Relaxed structures: Fm-3m Xe(100) on P4/nmm AcOBr(001)

1 cell of Xe(100) on 1 of AcOBr(001), with [01-1] along [100]; the film is strained by −0.8% and −0.8% in the plane and +1.6% along its normal. The learned potential PET-MAD placed the film on the substrate, for up to three pairs of terminations. DFT then relaxed up to 6 Å on each side of the interface, with the rest of the substrate held and the rest of the film rigid, and the same atoms of each slab alone.

The interface (Ac6Br6O6Xe6), relaxed in r2SCAN+rVV10:
24
Lattice="4.2947 0 0 0 4.2947 0 0 0 53.76" pbc="T T F"
Br 2.14 0.006 7.346
Ac 0.003 2.153 8.903
O 0.008 0.003 10.131
O 2.153 2.152 10.13
Ac 2.152 0.003 11.374
Br 0 2.147 12.834
Br 2.147 0 14.855
Ac 0 2.147 16.346
O 0 0 17.593
O 2.147 2.147 17.593
Ac 2.147 0 18.84
Br 0 2.147 20.331
Br 2.147 0 22.352
Ac 0.001 2.147 23.846
O 2.148 2.147 25.086
O 0.001 4.294 25.086
Ac 2.148 4.294 26.333
Br 0.001 2.146 27.882
Xe 2.149 4.29 30.622
Xe 0.003 2.147 33.721
Xe 2.156 0.005 36.843
Xe 0.009 2.152 39.952
Xe 2.143 4.294 43.152
Xe 4.281 2.157 46.359

The strained slab of Fm-3m Xe(100) alone (Xe6), relaxed in r2SCAN+rVV10:
6
Lattice="4.2947 0 0 0 4.2947 0 0 0 30.24" pbc="T T F"
Xe 2.128 0.004 7.172
Xe 4.291 2.138 10.375
Xe 2.152 0.003 13.552
Xe 0.005 2.15 16.662
Xe 2.139 4.292 19.861
Xe 4.277 2.155 23.068
